Relaxed structures from a DFT study of Ti substituting for Si at the coincidence interface of C54 TiSi2(001) with Ta-terminated WC-type TaN(0001)

They can include metastable forms and reference structures, such as a clean host or a free molecule. Learned potentials proposed many of the starting structures, and made any amorphous part.

A periodic cell (N57Si83Ta76Ti43), relaxed in r2SCAN with the first 59 atoms held:
259
Lattice="11.873 4.1324 0 2.3153 12.3972 0 0.4343 0.3208 24.1686" pbc="T T T"
Si 9.677 5.184 0.043
Si 1.862 6.778 0.019
Si 11.534 9.243 0.044
Si 6.886 9.517 0.03
Si 9.254 13.651 0
Si 4.654 2.365 0.056
Si 4.646 5.151 0.074
Si 6.914 6.719 0.055
Si 11.966 6.687 0.053
Ti 7.105 4.066 0.214
Ti 4.449 7.797 0.209
Si 2.211 9.549 0.192
Ti 6.93 12.13 0.25
Si 11.642 14.684 0.176
Ti 2.358 3.856 0.275
Ti 9.185 8.05 0.252
Ti 11.47 12.011 0.262
Ti 2.332 12.211 0.251
Si 2.337 1.17 0.476
Si 9.191 10.695 0.472
N 4.454 2.196 20.539
N 1.575 2.393 20.547
N 8.96 4.377 20.502
N 6.085 4.59 20.497
N 3.201 4.788 20.518
N 10.556 6.762 20.51
N 7.686 6.989 20.485
N 4.837 7.207 20.481
N 1.982 7.398 20.511
N 12.201 9.172 20.499
N 9.325 9.377 20.541
N 6.466 9.595 20.469
N 3.54 9.807 20.475
N 8.063 11.978 20.526
N 5.159 12.203 20.525
N 12.563 14.166 20.527
N 9.671 14.342 20.477
N 14.159 16.542 20.509
N 10.945 11.767 20.552
Ta 7.452 3.585 21.884
Ta 4.952 8.907 21.865
Ta 6.556 11.261 21.943
Ta 8.157 13.649 21.947
Ta 4.6 3.892 22.011
Ta 1.677 4.059 21.974
Ta 11.893 5.793 21.985
Ta 8.993 6.063 21.969
Ta 6.201 6.26 21.992
Ta 3.402 6.442 21.974
Ta 10.73 8.451 21.969
Ta 7.803 8.623 21.984
Ta 2.095 9.028 22.011
Ta 12.369 10.837 21.98
Ta 3.634 11.432 21.972
Ta 11.091 13.462 21.982
Ta 12.641 15.888 22.016
Ta 2.965 1.464 22.104
Ta 9.436 11.041 22.095
Si 5.025 10.939 24.163
Ti 3.358 5.921 2.218
Ti 8.181 5.928 2.208
Si 8.248 3.186 2.302
Si 5.748 4.525 2.289
Si 10.539 4.508 2.307
Si 0.974 4.553 2.295
Si 5.793 7.325 2.285
Si 10.565 7.303 2.261
Si 3.291 8.66 2.294
Ti 5.721 10.051 2.278
Si 12.856 11.477 2.32
Ti 8.129 14.204 2.308
Ti 1.025 1.827 2.391
Si 3.486 3.161 2.383
Si 8.052 8.699 2.352
Ti 10.511 10.031 2.388
Si 3.42 11.454 2.373
Si 8.095 11.478 2.415
Si 5.764 12.792 2.421
Si 10.434 12.801 2.399
Ti 12.864 14.193 2.369
Si 8.12 4.549 4.434
Ti 5.771 5.923 4.446
Ti 10.54 5.926 4.43
Si 3.423 7.293 4.428
Si 8.19 7.296 4.416
Si 5.697 8.644 4.421
Si 1.007 0.398 4.468
Ti 3.414 1.808 4.512
Si 1.071 3.22 4.499
Si 5.831 3.213 4.477
Si 3.361 4.55 4.466
Si 10.482 8.627 4.477
Ti 3.365 10.034 4.451
Ti 8.119 10.045 4.474
Ti 12.883 10.055 4.461
Si 5.764 11.414 4.459
Si 10.518 11.447 4.486
Si 8.08 12.834 4.493
Si 12.838 12.803 4.478
Ti 10.482 14.223 4.478
Si 12.88 15.587 4.476
Ti 6.933 7.97 6.54
Si 6.908 10.74 6.543
Si 2.172 2.474 6.648
Si 6.936 2.489 6.63
Ti 4.576 3.843 6.647
Ti 9.356 3.862 6.614
Si 2.234 5.232 6.634
Si 6.998 5.23 6.611
Si 11.757 5.283 6.575
Si 4.517 6.577 6.596
Si 9.287 6.557 6.56
Ti 2.188 7.956 6.583
Ti 11.696 7.991 6.625
Si 4.581 9.347 6.562
Si 9.342 9.362 6.571
Si 2.162 10.735 6.563
Si 11.662 10.726 6.588
Ti 4.555 12.124 6.552
Ti 9.307 12.143 6.592
Si 6.955 13.533 6.613
Si 11.706 13.514 6.581
Si 2.236 9.383 8.641
Si 6.93 9.396 8.629
Si 2.295 1.032 8.704
Si 6.86 6.626 8.681
Ti 9.323 7.949 8.668
Si 9.281 10.71 8.651
Si 4.615 10.75 8.655
Ti 7.009 12.086 8.67
Ti 11.71 12.124 8.687
Si 9.441 13.52 8.735
Ti 14.019 16.276 8.669
Si 4.609 2.377 8.83
Ti 2.195 3.864 8.842
Ti 7.004 3.862 8.845
Si 9.388 5.23 8.794
Si 4.623 5.278 8.776
Si 2.106 6.595 8.771
Si 11.667 6.612 8.765
Ti 4.541 7.994 8.766
Si 11.669 9.418 8.764
Si 11.696 14.832 8.761
Si 8.008 8.627 10.587
Si 3.625 11.705 10.591
Ti 1.171 1.936 10.809
Ti 7.989 5.995 10.804
Ti 10.247 9.953 10.82
Ti 5.766 10.077 10.831
Ti 13.151 14.344 10.796
Ti 3.229 5.647 10.858
Si 12.912 11.668 10.906
Si 10.474 12.622 10.87
Ti 5.941 12.896 10.918
Ti 8.435 14.463 10.87
Si 8.605 3.187 11.038
Si 10.878 4.636 11.046
Si 5.712 4.667 11.019
Si 10.348 7.179 11.024
Si 5.745 7.479 11.047
Si 3.504 3.054 11.073
Si 3.433 8.455 11.096
Si 12.517 8.878 11.073
Si 8.091 11.639 11.116
Ta 7.821 8.644 13.144
Ta 3.678 11.487 13.135
Ta 12.349 10.769 13.233
Ta 11.026 13.498 13.206
Ta 2.946 1.51 13.297
Ta 7.384 3.664 13.264
Ta 4.584 3.885 13.277
Ta 1.767 4.069 13.295
Ta 11.932 5.817 13.287
Ta 9.117 6.055 13.265
Ta 6.194 6.228 13.256
Ta 10.745 8.449 13.269
Ta 4.946 8.868 13.302
Ta 2.029 9.043 13.261
Ta 9.476 11.068 13.283
Ta 6.542 11.254 13.316
Ta 8.126 13.583 13.338
Ta 12.608 15.796 13.259
Ta 3.339 6.512 13.363
N 8.945 4.369 14.725
N 7.711 6.983 14.695
N 12.231 9.141 14.747
N 9.326 9.376 14.698
N 6.448 9.585 14.725
N 3.546 9.814 14.71
N 10.95 11.776 14.719
N 5.154 12.203 14.723
N 12.549 14.15 14.722
N 9.658 14.377 14.728
N 14.15 16.537 14.701
N 4.464 2.197 14.759
N 1.571 2.41 14.759
N 6.074 4.594 14.757
N 3.216 4.817 14.773
N 10.58 6.784 14.752
N 4.846 7.201 14.765
N 1.928 7.413 14.759
N 8.052 11.961 14.772
Ta 7.827 8.649 16.145
Ta 3.663 11.475 16.146
Ta 2.963 1.467 16.189
Ta 7.468 3.642 16.166
Ta 4.584 3.859 16.192
Ta 1.707 4.076 16.191
Ta 11.956 5.818 16.177
Ta 9.082 6.041 16.162
Ta 6.21 6.261 16.172
Ta 3.325 6.474 16.194
Ta 10.701 8.432 16.173
Ta 4.941 8.87 16.167
Ta 2.055 9.085 16.167
Ta 12.316 10.825 16.174
Ta 9.438 11.037 16.177
Ta 6.55 11.254 16.178
Ta 11.049 13.429 16.162
Ta 8.166 13.646 16.188
Ta 12.657 15.824 16.161
N 4.464 2.191 17.64
N 1.584 2.407 17.64
N 8.967 4.369 17.614
N 6.086 4.586 17.622
N 3.205 4.801 17.638
N 10.579 6.764 17.624
N 7.706 6.985 17.613
N 4.827 7.199 17.619
N 1.941 7.417 17.628
N 12.199 9.156 17.63
N 9.321 9.376 17.622
N 6.445 9.591 17.611
N 3.552 9.814 17.609
N 10.936 11.763 17.626
N 8.057 11.978 17.631
N 5.163 12.201 17.626
N 12.548 14.156 17.619
N 9.67 14.368 17.621
N 14.158 16.547 17.617
Ta 4.942 8.868 19.048
Ta 2.963 1.466 19.102
Ta 7.467 3.639 19.057
Ta 4.584 3.856 19.085
Ta 1.702 4.075 19.087
Ta 11.954 5.818 19.081
Ta 9.081 6.038 19.066
Ta 6.202 6.254 19.062
Ta 3.327 6.466 19.076
Ta 10.698 8.434 19.077
Ta 7.826 8.655 19.06
Ta 2.058 9.083 19.072
Ta 12.32 10.822 19.08
Ta 9.443 11.039 19.096
Ta 6.556 11.26 19.069
Ta 3.667 11.477 19.064
Ta 11.054 13.425 19.074
Ta 8.168 13.643 19.077
Ta 12.661 15.821 19.072

A periodic cell (N57Si83Ta76Ti43), relaxed in r2SCAN with the first 59 atoms held:
259
Lattice="11.873 4.1324 0 2.3153 12.3972 0 0.4343 0.3208 24.1686" pbc="T T T"
Si 9.677 5.184 0.043
Si 1.862 6.778 0.019
Si 11.534 9.243 0.044
Si 6.886 9.517 0.03
Si 9.254 13.651 0
Si 4.654 2.365 0.056
Si 4.646 5.151 0.074
Si 6.914 6.719 0.055
Si 11.966 6.687 0.053
Ti 7.105 4.066 0.214
Ti 4.449 7.797 0.209
Si 2.211 9.549 0.192
Ti 6.93 12.13 0.25
Si 11.642 14.684 0.176
Ti 2.358 3.856 0.275
Ti 9.185 8.05 0.252
Ti 11.47 12.011 0.262
Ti 2.332 12.211 0.251
Si 2.337 1.17 0.476
Si 9.191 10.695 0.472
N 4.454 2.196 20.539
N 1.575 2.393 20.547
N 8.96 4.377 20.502
N 6.085 4.59 20.497
N 3.201 4.788 20.518
N 10.556 6.762 20.51
N 7.686 6.989 20.485
N 4.837 7.207 20.481
N 1.982 7.398 20.511
N 12.201 9.172 20.499
N 9.325 9.377 20.541
N 6.466 9.595 20.469
N 3.54 9.807 20.475
N 8.063 11.978 20.526
N 5.159 12.203 20.525
N 12.563 14.166 20.527
N 9.671 14.342 20.477
N 14.159 16.542 20.509
N 10.945 11.767 20.552
Ta 7.452 3.585 21.884
Ta 4.952 8.907 21.865
Ta 6.556 11.261 21.943
Ta 8.157 13.649 21.947
Ta 4.6 3.892 22.011
Ta 1.677 4.059 21.974
Ta 11.893 5.793 21.985
Ta 8.993 6.063 21.969
Ta 6.201 6.26 21.992
Ta 3.402 6.442 21.974
Ta 10.73 8.451 21.969
Ta 7.803 8.623 21.984
Ta 2.095 9.028 22.011
Ta 12.369 10.837 21.98
Ta 3.634 11.432 21.972
Ta 11.091 13.462 21.982
Ta 12.641 15.888 22.016
Ta 2.965 1.464 22.104
Ta 9.436 11.041 22.095
Si 5.025 10.939 24.163
Ti 3.358 5.926 2.213
Ti 8.18 5.934 2.203
Si 8.246 3.192 2.306
Si 5.746 4.526 2.287
Si 10.539 4.516 2.307
Si 0.973 4.56 2.289
Si 5.792 7.332 2.28
Si 10.564 7.309 2.263
Si 3.294 8.666 2.291
Ti 5.722 10.062 2.278
Si 12.855 11.483 2.318
Ti 8.13 14.209 2.312
Ti 1.026 1.833 2.395
Si 3.484 3.163 2.388
Si 8.052 8.709 2.352
Ti 10.511 10.038 2.389
Si 3.422 11.465 2.371
Si 8.098 11.485 2.418
Si 5.761 12.798 2.427
Si 10.431 12.808 2.401
Ti 12.865 14.2 2.368
Si 8.111 4.559 4.428
Ti 5.766 5.925 4.434
Ti 10.533 5.934 4.431
Si 3.412 7.3 4.414
Si 8.186 7.305 4.409
Si 5.692 8.652 4.407
Ti 3.35 10.047 4.44
Si 1.004 0.407 4.476
Ti 3.408 1.809 4.526
Si 1.062 3.23 4.504
Si 5.825 3.216 4.487
Si 3.357 4.555 4.458
Si 10.472 8.637 4.48
Ti 8.104 10.057 4.483
Ti 12.874 10.062 4.455
Si 5.759 11.422 4.475
Si 10.505 11.454 4.49
Si 8.07 12.841 4.506
Si 12.825 12.809 4.473
Ti 10.474 14.23 4.483
Si 12.871 15.596 4.472
Ti 6.936 7.992 6.521
Si 4.586 9.377 6.515
Si 2.16 2.504 6.648
Si 6.927 2.498 6.646
Ti 4.581 3.88 6.648
Ti 9.342 3.872 6.602
Si 2.228 5.243 6.618
Si 6.987 5.256 6.613
Si 11.752 5.297 6.576
Si 4.53 6.585 6.567
Si 9.279 6.572 6.56
Ti 2.184 7.972 6.569
Ti 11.678 8.001 6.637
Si 9.335 9.383 6.572
Si 11.656 10.734 6.584
Si 2.156 10.756 6.557
Si 6.911 10.766 6.59
Ti 4.559 12.147 6.573
Ti 9.303 12.161 6.606
Si 6.97 13.54 6.643
Si 11.699 13.525 6.582
Ti 4.476 8.029 8.646
Si 2.202 9.406 8.639
Si 4.559 10.705 8.634
Si 9.246 10.731 8.646
Si 2.311 1.097 8.711
Si 2.045 6.598 8.721
Si 6.888 6.687 8.678
Ti 9.348 7.969 8.668
Si 6.877 9.349 8.651
Ti 11.656 12.134 8.685
Ti 14.04 16.292 8.667
Si 4.571 2.452 8.797
Ti 2.179 3.873 8.847
Ti 6.989 3.872 8.847
Si 9.388 5.231 8.76
Si 4.577 5.358 8.808
Si 11.665 6.614 8.795
Si 11.652 9.433 8.775
Ti 6.944 12.12 8.785
Si 9.388 13.526 8.786
Si 11.681 14.845 8.751
Si 7.872 8.409 10.596
Si 3.477 11.503 10.591
Ti 1.182 1.787 10.811
Ti 8.024 5.816 10.799
Ti 10.145 9.869 10.808
Ti 5.751 10.045 10.829
Ti 13.066 14.27 10.806
Ti 3.06 5.643 10.863
Ti 5.549 7.214 10.902
Si 12.911 11.622 10.863
Si 10.456 12.555 10.911
Ti 8.275 14.451 10.867
Si 8.516 3.049 11.038
Si 3.491 3.053 11.017
Si 10.776 4.616 11.014
Si 10.288 7.154 11.038
Si 5.73 12.659 11.046
Si 5.69 4.659 11.086
Si 3.407 8.483 11.1
Si 12.434 8.783 11.08
Si 8.051 11.688 11.124
Ta 7.819 8.651 13.149
Ta 3.663 11.474 13.138
Ta 12.349 10.763 13.211
Ta 11.03 13.489 13.22
Ta 2.976 1.5 13.252
Ta 7.382 3.654 13.285
Ta 4.583 3.852 13.287
Ta 1.779 4.056 13.274
Ta 11.934 5.805 13.274
Ta 9.123 6.054 13.275
Ta 6.223 6.21 13.303
Ta 3.383 6.521 13.341
Ta 10.738 8.447 13.271
Ta 4.944 8.872 13.303
Ta 2.018 9.042 13.273
Ta 9.47 11.064 13.27
Ta 6.534 11.257 13.31
Ta 12.598 15.795 13.253
Ta 8.146 13.583 13.357
N 1.585 2.397 14.736
N 8.947 4.364 14.732
N 10.586 6.78 14.749
N 7.721 6.988 14.713
N 1.937 7.404 14.744
N 12.242 9.137 14.73
N 9.336 9.38 14.705
N 6.453 9.581 14.722
N 3.543 9.813 14.715
N 10.951 11.768 14.712
N 5.154 12.203 14.714
N 12.545 14.149 14.729
N 9.66 14.369 14.742
N 14.147 16.533 14.695
N 4.467 2.189 14.76
N 6.075 4.579 14.775
N 3.222 4.812 14.764
N 4.853 7.202 14.772
N 8.056 11.95 14.773
Ta 7.832 8.648 16.148
Ta 3.664 11.473 16.145
Ta 2.965 1.462 16.18
Ta 7.469 3.638 16.176
Ta 4.585 3.855 16.195
Ta 1.712 4.071 16.18
Ta 11.962 5.815 16.169
Ta 9.086 6.04 16.168
Ta 6.212 6.258 16.182
Ta 3.328 6.47 16.189
Ta 10.708 8.43 16.171
Ta 4.942 8.868 16.169
Ta 2.056 9.081 16.168
Ta 12.322 10.819 16.166
Ta 9.444 11.032 16.177
Ta 6.553 11.252 16.176
Ta 11.05 13.423 16.166
Ta 8.167 13.639 16.194
Ta 12.659 15.821 16.163
N 4.463 2.187 17.64
N 1.588 2.404 17.634
N 8.969 4.367 17.617
N 6.086 4.583 17.628
N 3.205 4.798 17.636
N 10.584 6.762 17.622
N 7.709 6.985 17.617
N 4.827 7.198 17.621
N 1.943 7.413 17.625
N 12.204 9.154 17.625
N 9.325 9.374 17.622
N 6.447 9.59 17.611
N 3.553 9.812 17.609
N 10.94 11.759 17.625
N 8.058 11.973 17.631
N 5.164 12.2 17.622
N 12.55 14.154 17.62
N 9.671 14.364 17.625
N 14.16 16.546 17.615
Ta 4.942 8.868 19.048
Ta 2.963 1.465 19.1
Ta 7.468 3.638 19.06
Ta 4.583 3.854 19.086
Ta 1.703 4.074 19.084
Ta 11.956 5.817 19.078
Ta 9.083 6.037 19.067
Ta 6.203 6.253 19.065
Ta 3.327 6.465 19.075
Ta 10.701 8.433 19.076
Ta 7.827 8.654 19.061
Ta 2.059 9.082 19.071
Ta 12.322 10.82 19.077
Ta 9.444 11.037 19.096
Ta 6.556 11.259 19.069
Ta 3.668 11.477 19.064
Ta 11.055 13.423 19.075
Ta 8.168 13.641 19.078
Ta 12.663 15.82 19.073

A periodic cell (N57Si83Ta76Ti43), relaxed in r2SCAN with the first 59 atoms held:
259
Lattice="11.873 4.1324 0 2.3153 12.3972 0 0.4343 0.3208 24.1686" pbc="T T T"
Si 9.677 5.184 0.043
Si 1.862 6.778 0.019
Si 11.534 9.243 0.044
Si 6.886 9.517 0.03
Si 9.254 13.651 0
Si 4.654 2.365 0.056
Si 4.646 5.151 0.074
Si 6.914 6.719 0.055
Si 11.966 6.687 0.053
Ti 7.105 4.066 0.214
Ti 4.449 7.797 0.209
Si 2.211 9.549 0.192
Ti 6.93 12.13 0.25
Si 11.642 14.684 0.176
Ti 2.358 3.856 0.275
Ti 9.185 8.05 0.252
Ti 11.47 12.011 0.262
Ti 2.332 12.211 0.251
Si 2.337 1.17 0.476
Si 9.191 10.695 0.472
N 4.454 2.196 20.539
N 1.575 2.393 20.547
N 8.96 4.377 20.502
N 6.085 4.59 20.497
N 3.201 4.788 20.518
N 10.556 6.762 20.51
N 7.686 6.989 20.485
N 4.837 7.207 20.481
N 1.982 7.398 20.511
N 12.201 9.172 20.499
N 9.325 9.377 20.541
N 6.466 9.595 20.469
N 3.54 9.807 20.475
N 8.063 11.978 20.526
N 5.159 12.203 20.525
N 12.563 14.166 20.527
N 9.671 14.342 20.477
N 14.159 16.542 20.509
N 10.945 11.767 20.552
Ta 7.452 3.585 21.884
Ta 4.952 8.907 21.865
Ta 6.556 11.261 21.943
Ta 8.157 13.649 21.947
Ta 4.6 3.892 22.011
Ta 1.677 4.059 21.974
Ta 11.893 5.793 21.985
Ta 8.993 6.063 21.969
Ta 6.201 6.26 21.992
Ta 3.402 6.442 21.974
Ta 10.73 8.451 21.969
Ta 7.803 8.623 21.984
Ta 2.095 9.028 22.011
Ta 12.369 10.837 21.98
Ta 3.634 11.432 21.972
Ta 11.091 13.462 21.982
Ta 12.641 15.888 22.016
Ta 2.965 1.464 22.104
Ta 9.436 11.041 22.095
Si 5.025 10.939 24.163
Ti 3.358 5.915 2.211
Ti 8.182 5.922 2.207
Si 8.25 3.18 2.3
Si 0.974 4.547 2.295
Si 5.747 4.513 2.283
Si 10.539 4.502 2.313
Si 5.794 7.323 2.279
Si 10.565 7.298 2.265
Si 3.294 8.658 2.291
Ti 5.722 10.05 2.282
Si 12.854 11.47 2.318
Ti 8.131 14.194 2.308
Ti 1.026 1.818 2.4
Si 3.486 3.15 2.384
Si 8.054 8.697 2.357
Ti 10.51 10.026 2.39
Si 3.421 11.453 2.376
Si 8.097 11.471 2.421
Si 5.761 12.787 2.429
Si 10.433 12.793 2.404
Ti 12.865 14.19 2.366
Si 8.132 4.541 4.43
Ti 5.784 5.907 4.425
Ti 10.548 5.921 4.436
Si 3.429 7.283 4.407
Si 8.2 7.287 4.415
Si 5.708 8.637 4.413
Ti 3.363 10.03 4.448
Si 1.019 0.39 4.491
Ti 3.425 1.798 4.528
Si 1.074 3.214 4.508
Si 5.846 3.196 4.471
Si 3.362 4.547 4.454
Si 10.483 8.624 4.484
Ti 8.118 10.042 4.489
Ti 12.886 10.047 4.46
Si 5.764 11.411 4.481
Si 10.518 11.435 4.495
Si 8.082 12.825 4.509
Si 12.836 12.794 4.467
Ti 10.488 14.213 4.48
Si 12.893 15.581 4.475
Si 4.527 6.546 6.543
Ti 2.191 7.94 6.549
Ti 6.94 7.96 6.531
Si 4.581 9.333 6.533
Si 6.941 2.464 6.643
Ti 4.592 3.835 6.611
Ti 9.363 3.85 6.605
Si 2.241 5.226 6.636
Si 7.002 5.212 6.597
Si 11.763 5.278 6.588
Si 9.295 6.551 6.565
Ti 11.699 7.988 6.637
Si 9.353 9.369 6.582
Si 2.166 10.705 6.582
Si 11.669 10.716 6.599
Si 6.916 10.753 6.584
Ti 4.558 12.104 6.599
Ti 9.316 12.136 6.612
Si 6.979 13.518 6.648
Si 11.707 13.494 6.578
Si 2.175 2.488 6.654
Ti 4.605 7.933 8.638
Si 2.244 9.32 8.65
Si 6.966 9.374 8.62
Si 2.321 1.103 8.707
Si 4.638 5.246 8.727
Si 6.916 6.617 8.671
Ti 9.365 7.943 8.672
Si 4.585 10.607 8.685
Si 9.269 10.713 8.676
Ti 11.706 12.103 8.708
Si 11.701 14.822 8.726
Ti 14.055 16.277 8.669
Si 4.585 2.453 8.804
Ti 7.016 3.845 8.841
Si 9.405 5.215 8.795
Si 2.174 6.649 8.783
Si 11.695 6.607 8.807
Si 11.689 9.407 8.778
Ti 6.939 12.107 8.787
Si 9.406 13.489 8.794
Ti 2.192 3.872 8.872
Si 8.009 8.548 10.586
Si 3.473 11.461 10.62
Ti 1.187 1.731 10.818
Ti 3.368 5.721 10.844
Ti 7.997 5.975 10.803
Ti 10.234 9.901 10.823
Ti 5.9 10.101 10.833
Ti 12.997 14.282 10.812
Ti 3.502 8.82 10.893
Si 10.59 12.543 10.939
Ti 8.288 14.415 10.863
Si 3.452 3.074 11.008
Si 8.516 3.142 11.016
Si 5.765 4.642 11.01
Si 10.775 4.611 11.017
Si 10.379 7.157 11.033
Si 5.687 7.462 11.01
Si 13.159 11.668 10.968
Si 12.595 8.971 11.075
Si 8.102 11.69 11.113
Si 5.758 12.679 11.053
Ta 7.838 8.654 13.146
Ta 3.678 11.445 13.137
Ta 4.579 3.877 13.248
Ta 6.185 6.231 13.244
Ta 11.01 13.518 13.243
Ta 2.979 1.511 13.254
Ta 7.375 3.678 13.266
Ta 1.775 4.05 13.273
Ta 11.932 5.801 13.279
Ta 9.11 6.061 13.269
Ta 10.754 8.443 13.259
Ta 4.959 8.88 13.292
Ta 2.006 9.065 13.29
Ta 12.315 10.79 13.25
Ta 9.471 11.08 13.271
Ta 6.557 11.272 13.317
Ta 12.588 15.81 13.264
Ta 3.297 6.531 13.356
Ta 8.148 13.602 13.366
N 1.58 2.4 14.736
N 8.936 4.378 14.732
N 6.062 4.602 14.749
N 10.582 6.783 14.745
N 7.707 6.989 14.693
N 12.234 9.144 14.737
N 9.331 9.383 14.694
N 6.452 9.594 14.719
N 3.547 9.815 14.715
N 10.94 11.782 14.73
N 5.156 12.21 14.714
N 12.536 14.161 14.743
N 14.149 16.535 14.7
N 4.464 2.204 14.757
N 3.209 4.817 14.758
N 4.834 7.205 14.752
N 1.911 7.423 14.769
N 8.06 11.964 14.78
N 9.649 14.39 14.751
Ta 7.827 8.652 16.142
Ta 3.664 11.479 16.145
Ta 2.963 1.469 16.179
Ta 7.462 3.651 16.171
Ta 4.578 3.864 16.183
Ta 1.706 4.076 16.181
Ta 11.958 5.819 16.169
Ta 9.08 6.046 16.162
Ta 6.204 6.266 16.164
Ta 3.32 6.477 16.186
Ta 10.703 8.434 16.168
Ta 4.94 8.873 16.164
Ta 2.051 9.09 16.176
Ta 12.313 10.827 16.178
Ta 9.438 11.038 16.18
Ta 6.551 11.258 16.178
Ta 11.044 13.435 16.176
Ta 8.162 13.65 16.196
Ta 12.655 15.83 16.167
N 4.46 2.194 17.638
N 1.585 2.408 17.634
N 8.964 4.374 17.616
N 6.082 4.59 17.62
N 3.203 4.802 17.631
N 10.58 6.766 17.62
N 7.703 6.988 17.61
N 4.824 7.201 17.615
N 1.94 7.417 17.63
N 12.199 9.156 17.627
N 9.321 9.376 17.62
N 6.444 9.593 17.609
N 3.553 9.816 17.61
N 10.935 11.765 17.631
N 8.056 11.979 17.633
N 5.163 12.205 17.623
N 12.546 14.161 17.625
N 9.666 14.373 17.627
N 14.158 16.55 17.616
Ta 4.941 8.869 19.047
Ta 2.962 1.468 19.1
Ta 7.465 3.642 19.059
Ta 4.582 3.857 19.082
Ta 1.702 4.075 19.084
Ta 11.954 5.82 19.078
Ta 9.081 6.04 19.065
Ta 6.201 6.256 19.06
Ta 3.326 6.467 19.074
Ta 10.698 8.434 19.075
Ta 7.825 8.656 19.059
Ta 2.058 9.084 19.074
Ta 12.32 10.822 19.081
Ta 9.442 11.039 19.097
Ta 6.555 11.261 19.069
Ta 3.667 11.479 19.064
Ta 11.053 13.426 19.078
Ta 8.166 13.645 19.079
Ta 12.661 15.823 19.074
